Relaxed crystal structures

CuPbAs (P-6m2), relaxed in r2SCAN:
{"group": "P-6m2", "cell": {"a": 4.12, "c": 4.416}, "sites": [["Cu", "1a", 0, 0, 0], ["Pb", "1d", "1/3", "2/3", 0.5], ["As", "1e", "2/3", "1/3", 0]]}

CuPbAs (P4/nmm), relaxed in r2SCAN:
{"group": "P4/nmm", "origin": 2, "cell": {"a": 4.132, "c": 7.492}, "sites": [["Cu", "2a", 0.75, 0.25, 0], ["As", "2c", 0.25, 0.25, 0.2012], ["Pb", "2c", 0.25, 0.25, 0.6773]]}
